Relaxed structures from a DFT study of an O vacancy near the interface of amorphous HfO2 on amorphous InGaZnO4

They can include metastable forms and reference structures, such as a clean host or a free molecule. Learned potentials proposed many of the starting structures, and made any amorphous part.

A periodic cell (Ga20Hf40In20O159Zn20), relaxed in HSE06:
259
Lattice="11 0 0 0 11 0 0 0 26.3517" pbc="T T T"
O 8.012 1.069 0.05
O 6.141 8.407 0.089
In 1.77 9.32 0.29
O 4.413 5.773 0.436
O 5.253 0.105 0.49
Ga 0.86 4.348 0.731
O 3.505 8.308 0.667
O 10.358 5.58 0.813
In 9.647 2.107 0.983
Zn 5.262 2.041 1.078
O 0.234 7.955 1.128
O 7.694 9.807 1.504
Zn 7.01 7.484 1.598
O 7.224 5.42 1.678
In 4.881 9.602 1.84
O 1.861 5.415 1.94
In 9.73 9.56 1.892
O 0.77 10.301 1.857
In 1.899 1.05 1.959
O 0.767 2.854 1.998
Zn 7.324 0.617 2.067
O 3.66 2.154 2.233
Ga 9.034 5.508 2.214
In 3.67 6.644 2.221
O 8.82 7.463 2.292
O 6.683 2.43 2.393
Ga 0.693 6.795 2.497
O 9.317 0.809 2.661
O 9.259 3.659 2.653
O 5.402 7.781 2.76
O 3.217 10.459 2.82
Zn 2.961 3.805 2.859
Zn 6.249 4.23 2.969
O 2.013 7.872 3.113
O 4.515 4.92 3.411
O 5.862 10.878 3.38
O 10.483 5.929 3.603
Ga 1.632 9.655 3.595
Zn 4.224 0.923 3.761
In 0.111 3.851 3.831
Zn 8.165 2.479 3.928
O 10.357 9.293 3.936
O 1.212 0.652 4.104
O 2.011 4.08 4.528
O 7.675 6.02 4.517
In 9.129 7.617 4.507
In 10.191 0.373 4.633
In 5.827 7.266 4.745
Ga 6.838 10.43 4.846
O 3.716 6.928 4.873
O 7.32 8.708 4.94
O 6.717 3.35 5.013
O 8.158 0.729 5.219
O 10.155 2.645 5.188
O 3.703 1.72 5.416
O 2.112 9.529 5.419
In 3.663 4.925 5.46
Ga 7.242 4.868 5.899
In 1.988 0.659 6.141
Zn 5.382 2.209 6.094
Ga 3.013 8.086 6.079
O 5.939 0.136 6.291
O 5.639 5.713 6.266
O 9.898 7.524 6.44
O 10.96 10.771 6.518
O 4.739 8.56 6.687
Zn 0.358 8.829 6.788
Ga 10.528 3.057 6.962
Ga 7.688 0.992 7.11
O 0.049 4.782 7.268
O 1.785 7.47 7.265
O 3.305 4.624 7.44
O 8.314 4.872 7.379
Ga 9.724 6.083 7.522
Ga 4.85 10.216 7.483
O 0.904 1.955 7.639
O 6.426 2.267 7.707
Zn 5.537 7.049 7.704
O 9.12 2.164 7.785
O 3.112 10.793 7.782
Zn 1.705 5.65 7.918
O 8.45 10.567 7.979
In 10.322 0.403 8.498
O 7.174 7.316 8.64
O 0.578 9.555 8.834
In 7.665 3.482 8.997
O 5.782 10.505 8.991
Ga 4.177 4.608 9.136
Zn 1.922 2.358 9.192
O 4.442 6.604 9.213
O 10.29 6.601 9.237
In 7.523 9.232 9.235
Ga 2.321 10.131 9.342
O 3.783 2.772 9.427
Zn 5.318 1.456 9.451
O 5.99 4.593 9.811
O 2.408 5.483 9.896
Ga 10.882 8.261 9.977
O 3.538 9.051 10.175
O 1.774 0.574 10.309
O 6.949 2.091 10.399
O 9.176 3.918 10.367
O 9.846 0.936 10.453
In 6.239 6.646 10.495
Ga 3.151 7.226 10.535
O 9.233 8.868 10.457
Ga 9.535 5.676 10.658
O 1.261 3.017 11.023
O 1.326 7.859 11.049
O 6.426 8.793 11.016
O 4.634 0.667 11.142
Ga 4.912 9.866 11.242
Ga 1.663 4.764 11.391
O 8.105 6.401 11.494
In 8.089 0.831 11.563
Zn 0.317 0.335 11.651
In 3.051 1.825 11.699
O 10.905 5.254 11.822
Zn 5.959 3.143 11.875
O 4.517 6.726 11.877
In 10.24 3.221 12.105
O 4.002 3.628 12.091
In 8.661 8.428 12.465
O 10.659 9.763 12.561
O 2.214 5.693 12.872
Ga 1.01 8.512 12.935
O 6.868 1.785 12.996
Ga 4.071 5.265 12.973
O 4.571 9.629 13.038
O 7.941 10.384 13.005
O 10.268 1.445 13.108
O 2.054 0.859 13.237
O 6.111 4.501 13.374
Zn 7.661 5.703 13.405
O 10.564 7.359 13.383
Zn 5.518 8.115 13.63
O 0.771 3.606 13.814
O 9.232 4.524 13.752
O 7.311 7.551 13.774
Zn 2.832 9.88 13.824
Hf 0.354 5.625 14.011
Zn 9.7 10.695 13.986
Hf 0.941 1.813 14.612
Hf 6.761 0.891 14.718
O 4.25 5.344 14.788
O 4.964 1.973 15.249
Hf 5.638 3.935 15.334
O 4.775 7.822 15.469
O 0.165 10.995 15.51
O 8.368 10.954 15.518
O 7.426 2.646 15.555
O 1.785 6.002 15.645
Hf 8.972 4.04 15.733
O 2.869 10.489 15.714
O 10.196 2.418 15.774
O 10.255 5.726 15.765
O 5.609 10.569 15.898
O 7.093 5.187 16.027
O 2.297 2.174 16.099
Hf 3.677 6.379 16.451
Hf 4.107 0.823 16.673
Hf 9.623 0.778 16.768
Hf 5.862 8.79 16.843
Hf 1.348 9.75 16.858
O 4.279 4.28 17.013
O 7.622 7.953 17.076
O 10.752 8.205 17.076
Hf 0.541 6.302 17.219
O 2.42 8.007 17.253
O 0.417 4.19 17.487
Hf 2.272 3.467 17.644
O 8.893 4.553 17.738
Hf 7.442 5.892 17.945
O 4.878 7.298 17.919
O 5.873 1.33 18.036
O 10.754 10.6 17.992
O 2.592 10.57 18.227
Hf 9.198 8.749 18.26
O 9.469 1.917 18.41
O 3.593 2.087 18.375
O 2.36 5.546 18.418
O 8.233 10.535 18.423
O 5.272 9.764 18.605
O 6.21 4.834 18.92
O 1.238 2.353 19.066
Hf 5.373 3.057 19.137
Hf 10.292 3.673 19.144
Hf 3.582 8.54 19.105
O 10.773 6.091 19.219
O 8.4 7.151 19.268
Hf 6.41 0.224 19.742
Hf 9.824 0.42 19.808
O 1.673 7.995 19.782
Hf 2.651 0.909 19.861
O 10.059 9.158 20.048
O 6.968 2.389 20.205
O 8.825 4.622 20.299
Hf 1.536 5.974 20.288
O 4.701 1.254 20.475
O 0.72 0.221 20.683
O 4.237 7.453 20.661
O 3.138 9.967 20.661
O 9.889 2.232 20.823
O 4.43 3.897 20.764
O 0.572 4.236 20.802
O 8.184 0.111 20.927
Hf 9.415 6.454 20.924
Hf 0.833 9.205 21.197
O 2.461 2.101 21.548
O 6.102 9.824 21.461
Hf 7.784 3.537 21.684
O 0.23 7.055 21.733
Hf 4.634 5.709 21.798
Hf 0.553 2.428 21.926
O 8.166 7.731 21.892
O 6.604 5.248 22.047
O 2.543 5.884 22.036
Hf 4.287 9.264 22.315
Hf 4.32 2.346 22.386
Hf 8.025 9.681 22.384
O 10.214 9.571 22.613
O 8.973 5.384 22.74
O 2.19 8.684 22.66
O 4.174 0.247 22.887
O 6.351 2.51 22.904
O 5.168 7.372 23.098
O 8.925 2.809 23.243
O 4.229 4.285 23.268
O 0.666 0.883 23.476
Hf 7.306 6.671 23.503
Hf 1.588 6.951 23.475
O 0.561 3.48 23.606
O 8.591 0.073 24
O 7.31 8.731 24.074
O 3.377 2.126 24.358
Hf 9.756 4.409 24.384
Hf 10.488 10.449 24.423
Hf 7.509 1.946 24.528
O 4.096 9.282 24.509
O 6.211 0.35 24.605
O 0.141 6.04 24.584
O 3.027 6.359 24.694
Hf 4.215 0.256 24.934
O 5.963 5.838 24.872
O 0.677 8.649 24.923
Hf 1.29 2.053 25.042
O 8.599 6.345 25.099
Hf 4.013 4.367 25.256
Hf 4.669 7.428 25.342
O 8.218 3.642 25.498
Hf 7.344 10.02 25.779
O 5.531 3.152 25.875
O 10.749 3.286 25.948
Hf 10.199 7.292 25.853
O 9.351 9.247 25.882
O 10.898 0.778 25.96
O 2.451 0.373 26.135
O 2.273 3.707 26.051
Zn 6.819 4.746 26.271

A periodic cell (Ga20Hf40In20O159Zn20, charge +1, net moment 1 μB), relaxed in HSE06:
259
Lattice="11 0 0 0 11 0 0 0 26.3517" pbc="T T T"
O 7.997 1.104 0.066
O 6.108 8.454 0.093
In 1.744 9.336 0.299
O 4.402 5.834 0.447
O 5.224 0.159 0.54
Ga 0.797 4.356 0.736
O 3.487 8.346 0.69
O 10.316 5.589 0.819
In 9.651 2.089 1.017
Zn 5.251 2.08 1.117
O 0.211 7.965 1.133
O 7.685 9.818 1.501
O 7.218 5.448 1.622
Zn 7.01 7.516 1.566
O 1.84 5.426 1.922
In 4.875 9.628 1.866
In 9.722 9.569 1.907
O 0.769 10.306 1.884
In 1.9 1.061 1.981
O 0.725 2.852 1.998
Zn 7.317 0.625 2.089
Ga 9.006 5.51 2.234
In 3.647 6.683 2.226
O 3.644 2.18 2.263
O 8.803 7.472 2.301
O 6.653 2.43 2.474
Ga 0.679 6.803 2.496
O 9.313 0.78 2.666
O 9.224 3.661 2.673
O 5.407 7.79 2.737
Zn 2.934 3.846 2.818
Zn 6.241 4.263 2.859
O 3.224 10.481 2.859
O 2.005 7.87 3.123
O 4.533 4.933 3.382
O 5.872 10.872 3.417
O 10.477 5.933 3.601
Ga 1.637 9.659 3.599
Zn 4.258 0.966 3.777
In 0.096 3.855 3.838
O 10.365 9.288 3.945
Zn 8.131 2.5 3.987
O 1.212 0.672 4.113
O 2.007 4.104 4.501
O 7.706 5.953 4.482
In 9.138 7.608 4.499
In 10.192 0.369 4.629
In 5.868 7.208 4.674
O 3.756 6.931 4.865
Ga 6.838 10.401 4.881
O 7.321 8.673 4.956
O 8.169 0.698 5.236
O 10.12 2.641 5.178
O 6.731 3.275 5.171
O 3.741 1.746 5.442
In 3.706 4.905 5.402
O 2.115 9.518 5.424
Ga 7.277 4.843 5.922
In 2.019 0.681 6.115
Ga 3.07 8.097 6.073
Zn 5.393 2.193 6.22
O 5.687 5.729 6.245
O 5.981 0.127 6.353
O 9.937 7.518 6.415
O 10.992 10.761 6.501
O 4.763 8.605 6.706
Zn 0.413 8.816 6.71
Ga 10.512 3.053 6.941
Ga 7.711 0.959 7.117
O 0.096 4.766 7.189
O 1.835 7.457 7.246
O 3.337 4.52 7.359
O 8.371 4.846 7.385
Ga 9.773 6.054 7.463
O 0.908 1.969 7.594
Zn 5.679 7.119 7.612
Ga 4.881 10.232 7.551
O 9.138 2.138 7.81
Zn 1.758 5.615 7.797
O 3.151 10.85 7.754
O 6.45 2.163 7.876
O 8.488 10.515 7.936
In 10.365 0.374 8.446
O 7.224 7.372 8.689
O 0.64 9.556 8.828
Ga 4.244 4.566 9.008
Zn 1.927 2.468 9.103
In 7.751 3.382 9.101
O 4.513 6.591 9.051
O 5.789 10.477 9.101
O 10.319 6.578 9.176
In 7.621 9.28 9.287
Ga 2.346 10.221 9.301
O 3.8 2.787 9.457
Zn 5.494 1.493 9.583
O 6.056 4.569 9.57
O 2.471 5.493 9.755
Ga 10.931 8.226 9.893
O 3.576 9.099 10.07
O 1.857 0.709 10.239
O 9.306 3.973 10.336
Ga 3.261 7.244 10.283
O 9.916 0.611 10.422
In 6.232 6.523 10.387
O 9.31 8.705 10.54
Ga 9.47 5.765 10.599
O 7.189 2.05 10.697
O 1.425 7.682 10.856
O 1.243 3.237 10.954
O 6.513 8.897 11.085
Ga 4.94 9.963 11.143
O 4.696 0.783 11.227
Ga 1.517 5.041 11.222
In 3.075 2.05 11.548
O 7.998 6.314 11.502
Zn 0.439 0.339 11.589
O 4.525 6.685 11.726
In 8.469 0.774 11.928
O 10.823 5.516 11.854
In 10.312 3.392 12.132
O 4.218 3.637 12.139
Zn 6.047 2.729 12.201
In 8.167 8.357 12.345
Ga 1.558 8.1 12.698
O 1.115 9.925 12.734
O 2.164 5.789 12.791
O 4.357 9.524 12.845
O 10.348 1.514 12.914
Ga 3.966 5.273 12.866
O 8.9 10.08 13.053
O 6.887 1.178 13.231
O 2.275 1.271 13.285
O 6.356 4.129 13.537
Zn 7.564 5.62 13.481
O 10.954 7.681 13.628
Zn 5.197 7.998 13.585
O 7.019 7.434 13.746
Zn 2.917 10.431 13.68
O 9.275 4.618 13.799
O 0.768 3.716 13.864
Zn 10.526 9.689 13.942
Hf 0.259 5.707 14.097
Hf 0.882 1.875 14.564
O 4.404 5.523 14.607
Hf 6.654 0.963 15.138
O 4.872 2.073 15.417
Hf 5.613 4.003 15.394
O 0.084 10.898 15.44
O 4.653 7.942 15.452
O 10.102 2.388 15.64
O 1.712 6.04 15.621
O 2.694 10.512 15.631
O 7.389 2.719 15.801
Hf 8.97 4.083 15.82
O 10.168 5.837 15.799
O 8.124 10.844 15.815
O 5.364 10.579 15.95
O 7.11 5.279 15.998
O 2.145 2.139 16.148
Hf 3.617 6.423 16.34
Hf 3.892 0.83 16.715
Hf 9.576 0.762 16.674
O 4.045 4.414 16.812
Hf 5.815 8.802 16.836
Hf 1.284 9.763 16.89
O 7.582 7.963 17.071
O 10.732 8.223 17.095
Hf 0.493 6.316 17.281
O 2.422 8.05 17.26
O 0.302 4.169 17.393
Hf 2.197 3.526 17.631
O 8.84 4.615 17.775
O 4.889 7.224 17.831
Hf 7.342 5.922 17.935
O 10.663 10.6 17.966
O 5.782 1.217 18.075
O 2.573 10.683 18.165
O 9.456 1.908 18.346
Hf 9.132 8.753 18.268
O 3.551 2.178 18.388
O 2.228 5.55 18.37
O 8.125 10.486 18.572
O 6.105 4.699 18.723
O 5.251 9.616 18.666
O 1.208 2.417 19.095
Hf 10.266 3.68 19.147
Hf 3.537 8.412 19.076
Hf 5.37 2.947 19.201
O 10.762 6.086 19.237
O 8.357 7.136 19.269
O 1.556 8.062 19.705
Hf 6.38 0.117 19.773
Hf 9.76 0.433 19.789
Hf 2.618 0.932 19.873
O 9.996 9.166 20.06
O 6.964 2.339 20.243
O 8.78 4.61 20.302
Hf 1.609 6.056 20.329
O 3.794 6.884 20.346
O 4.646 1.214 20.503
O 0.704 0.203 20.624
O 3.183 9.887 20.62
O 9.882 2.241 20.785
O 4.449 3.832 20.824
O 0.549 4.285 20.81
Hf 9.414 6.436 20.903
O 8.16 0.127 20.999
Hf 0.767 9.21 21.186
O 6.057 9.788 21.465
O 2.426 2.09 21.577
Hf 7.745 3.54 21.697
O 0.223 7.082 21.724
Hf 0.525 2.503 21.913
Hf 4.534 5.644 21.854
O 8.162 7.725 21.883
O 6.547 5.252 22.044
O 2.435 5.785 22.17
Hf 4.293 2.348 22.422
Hf 4.228 9.377 22.388
Hf 8.022 9.667 22.391
O 2.17 8.697 22.637
O 10.187 9.561 22.627
O 8.935 5.383 22.73
O 4.16 0.291 22.945
O 6.33 2.516 22.939
O 5.043 7.427 22.939
O 8.938 2.795 23.208
O 4.181 4.257 23.324
O 0.63 0.898 23.477
Hf 7.277 6.677 23.465
Hf 1.546 6.978 23.503
O 0.535 3.5 23.624
O 8.571 0.054 24.021
O 7.235 8.731 24.061
O 3.33 2.124 24.403
Hf 9.723 4.419 24.372
Hf 10.483 10.453 24.426
Hf 7.534 1.924 24.505
O 6.189 0.372 24.642
O 0.097 6.056 24.591
O 4.042 9.334 24.554
O 2.987 6.409 24.739
O 5.895 5.922 24.823
O 0.656 8.665 24.935
Hf 4.192 0.307 25.016
Hf 1.248 2.062 25.044
O 8.555 6.366 25.083
Hf 3.939 4.418 25.305
O 8.137 3.674 25.413
Hf 4.627 7.483 25.356
Hf 7.338 10.03 25.779
Hf 10.156 7.298 25.863
O 9.324 9.245 25.875
O 10.879 0.768 25.97
O 5.441 3.245 25.965
O 10.682 3.286 25.952
O 2.212 3.726 26.066
O 2.424 0.392 26.184
Zn 6.78 4.803 26.204

A periodic cell (Ga20Hf40In20O160Zn20), relaxed in r2SCAN:
260
Lattice="11 0 0 0 11 0 0 0 26.3517" pbc="T T T"
O 7.888 0.998 0.059
O 6.074 8.358 0.108
In 1.737 9.274 0.258
O 4.42 5.672 0.447
O 5.184 0.067 0.476
Ga 0.898 4.319 0.726
O 3.461 8.233 0.68
In 9.533 2.152 0.878
O 10.388 5.571 0.901
Zn 5.245 2.004 1.006
O 0.219 7.941 1.133
O 7.631 9.757 1.538
Zn 6.997 7.489 1.612
O 7.2 5.415 1.696
In 4.854 9.555 1.832
In 1.895 1.035 1.907
In 9.709 9.567 1.862
O 0.761 10.282 1.86
O 0.785 2.846 2.006
O 1.86 5.364 1.995
Zn 7.276 0.586 2.057
O 3.672 2.153 2.207
In 3.656 6.587 2.204
Ga 9.01 5.508 2.256
O 8.808 7.456 2.309
O 6.637 2.425 2.352
Ga 0.672 6.768 2.494
O 9.27 0.849 2.633
O 9.242 3.657 2.654
O 5.373 7.743 2.791
O 3.214 10.44 2.841
Zn 2.973 3.76 2.947
Zn 6.184 4.215 2.912
O 2 7.831 3.152
O 5.858 10.866 3.406
O 4.507 4.914 3.494
Ga 1.623 9.624 3.595
Zn 4.236 0.929 3.721
O 10.472 5.936 3.658
Zn 8.139 2.463 3.834
In 0.124 3.857 3.793
O 10.342 9.324 3.938
O 1.236 0.65 4.09
O 7.667 6.039 4.518
In 9.133 7.639 4.52
In 10.202 0.42 4.593
O 2.009 4.031 4.621
In 5.795 7.232 4.768
Ga 6.848 10.425 4.864
O 6.767 3.329 4.997
O 3.686 6.889 5.008
O 7.3 8.695 5.007
O 8.174 0.741 5.222
O 10.226 2.672 5.21
O 3.743 1.761 5.382
O 2.073 9.493 5.46
In 3.636 4.879 5.596
Ga 7.269 4.859 5.87
Zn 5.428 2.22 6.041
In 2.014 0.697 6.098
Ga 3.011 8.086 6.181
O 5.99 0.153 6.344
O 5.651 5.651 6.339
O 9.936 7.598 6.467
O 10.972 10.834 6.509
O 4.759 8.562 6.764
Zn 0.392 8.893 6.778
Ga 10.641 3.145 6.946
Ga 7.741 1.062 7.089
O 0.088 4.858 7.425
O 8.35 4.973 7.357
O 1.815 7.542 7.451
Ga 4.879 10.241 7.508
O 1.003 2.02 7.641
O 3.263 4.609 7.63
Ga 9.768 6.182 7.58
O 6.45 2.343 7.675
O 9.193 2.251 7.747
Zn 5.602 7.042 7.723
O 3.15 10.856 7.74
Zn 1.724 5.728 8.148
O 8.483 10.692 8.077
In 10.411 0.517 8.466
O 7.238 7.358 8.678
In 7.77 3.56 8.883
O 0.61 9.682 8.859
O 5.754 10.534 9.074
Zn 2.034 2.446 9.178
Ga 4.194 4.656 9.309
O 4.557 6.565 9.277
O 10.303 6.78 9.305
In 7.563 9.292 9.256
Ga 2.379 10.167 9.295
Zn 5.488 1.524 9.482
O 3.918 2.805 9.61
O 6.105 4.548 10.047
Ga 10.911 8.437 10.048
O 3.634 9.057 10.04
O 2.452 5.575 10.15
O 7.245 2.007 10.215
O 2.071 0.63 10.336
O 9.158 4.069 10.358
O 10.171 1.126 10.46
In 6.339 6.693 10.554
Ga 3.198 7.291 10.568
O 9.284 9.134 10.562
Ga 9.634 5.793 10.742
O 1.378 3.103 10.926
O 1.393 8.024 11.084
O 6.481 8.867 11.074
Ga 4.948 9.984 11.114
O 4.969 0.821 11.306
In 8.354 0.744 11.416
O 8.184 6.507 11.563
Zn 0.686 0.377 11.697
In 3.306 1.98 11.675
Zn 6.71 3.354 11.697
In 10.421 3.107 11.753
Ga 1.822 4.768 11.796
O 10.976 5.282 11.875
O 4.579 6.844 11.926
O 3.516 4.031 12.216
In 8.603 8.462 12.515
O 0.083 9.845 12.644
O 4.295 9.586 12.814
O 7.534 2.045 12.859
Ga 4.533 5.319 12.956
Ga 0.997 8.254 12.973
O 8.111 10.466 12.995
O 10.558 1.515 13.05
O 6.222 4.565 13.181
O 2.317 1.028 13.264
O 1.997 6.506 13.273
O 10.343 7.432 13.397
Zn 5.509 8.331 13.497
O 1.007 3.846 13.586
Zn 7.725 5.838 13.713
O 7.207 7.652 13.808
Zn 9.97 10.769 13.932
O 9.231 4.665 13.971
Hf 0.057 5.653 14.133
Zn 3.179 10.394 14.114
Hf 7.035 1.071 14.544
Hf 1.079 2.075 14.522
O 1.879 8.759 14.623
O 5.156 2.076 14.759
O 4.29 5.45 14.78
Hf 2.999 7.058 15.195
O 4.693 8.194 15.307
O 8.597 0.085 15.418
Hf 5.715 3.989 15.354
O 0.418 0.192 15.478
O 10.354 2.599 15.638
O 7.517 2.742 15.583
O 1.571 5.703 15.715
O 5.847 10.813 15.753
O 2.39 2.5 15.981
O 7.101 5.332 15.969
O 10.117 5.912 15.976
O 3.117 10.779 16.019
Hf 9.029 4.171 16.061
Hf 4.416 1.261 16.533
Hf 9.817 0.944 16.646
Hf 1.355 9.696 16.7
Hf 5.846 8.991 16.762
O 7.591 8.111 16.897
O 4.831 3.516 17.03
O 2.442 7.801 17.086
O 10.834 8.184 17.104
Hf 0.604 6.313 17.389
O 0.081 4.13 17.529
Hf 1.94 3.296 17.761
O 8.491 4.562 17.945
O 5.164 7.333 17.859
O 10.566 10.526 17.869
O 5.846 1.292 18.033
Hf 6.943 6.109 17.957
Hf 9.121 8.716 18.145
O 9.283 1.905 18.309
O 3.419 1.97 18.379
O 2.261 10.158 18.378
O 8.058 10.399 18.547
O 2.217 5.182 18.583
O 5.123 9.794 18.558
O 0.974 1.986 18.9
Hf 3.591 8.36 18.984
Hf 5.26 3.04 19.093
Hf 9.954 3.693 19.216
O 5.964 4.94 19.166
O 8.221 7.131 19.155
O 10.639 5.991 19.271
Hf 9.709 0.364 19.705
O 1.674 7.728 19.694
Hf 6.334 0.149 19.751
Hf 2.561 0.681 19.778
O 10.012 8.903 19.994
O 6.883 2.344 20.152
O 4.605 1.157 20.439
Hf 1.422 5.755 20.382
O 8.722 4.663 20.505
O 4.265 7.382 20.614
O 3.055 9.792 20.636
O 0.557 0.081 20.681
O 0.492 4.004 20.737
O 9.714 2.156 20.777
O 4.273 3.775 20.772
O 8.14 0.075 20.95
Hf 9.287 6.57 20.885
Hf 0.81 9.034 21.063
O 2.325 1.939 21.433
O 6.012 9.798 21.457
Hf 7.595 3.434 21.669
Hf 4.613 5.62 21.695
O 0.165 6.963 21.742
O 7.95 7.734 21.838
Hf 0.427 2.221 21.86
O 6.539 5.153 22.128
O 2.52 5.832 22.056
Hf 4.175 2.251 22.32
Hf 4.21 9.158 22.275
Hf 7.939 9.677 22.402
O 2.102 8.606 22.63
O 10.095 9.471 22.601
O 4.052 0.143 22.853
O 6.196 2.374 22.873
O 8.966 5.557 22.852
O 5.088 7.301 23.097
O 4.165 4.22 23.238
O 8.724 2.838 23.263
O 0.619 0.775 23.46
O 0.426 3.356 23.525
Hf 7.266 6.637 23.521
Hf 1.532 6.901 23.495
O 8.524 0.039 24.023
O 7.27 8.667 24.112
O 3.29 2.051 24.306
Hf 9.705 4.358 24.346
Hf 10.419 10.374 24.381
O 3.991 9.2 24.521
O 6.132 0.249 24.571
Hf 7.322 1.939 24.574
O 0.089 5.972 24.621
O 2.967 6.291 24.731
Hf 4.135 0.182 24.886
O 5.91 5.752 24.858
O 0.62 8.577 24.909
Hf 1.22 2.017 25.004
Hf 4.034 4.291 25.211
O 8.491 6.279 25.253
Hf 4.614 7.361 25.324
O 8.269 3.536 25.637
O 5.596 3.013 25.729
Hf 7.29 9.969 25.783
O 10.801 0.778 25.929
O 10.777 3.315 25.932
Hf 10.148 7.226 25.888
O 9.309 9.207 25.92
O 2.289 3.641 26.029
O 2.388 0.335 26.121
Zn 6.913 4.81 26.241
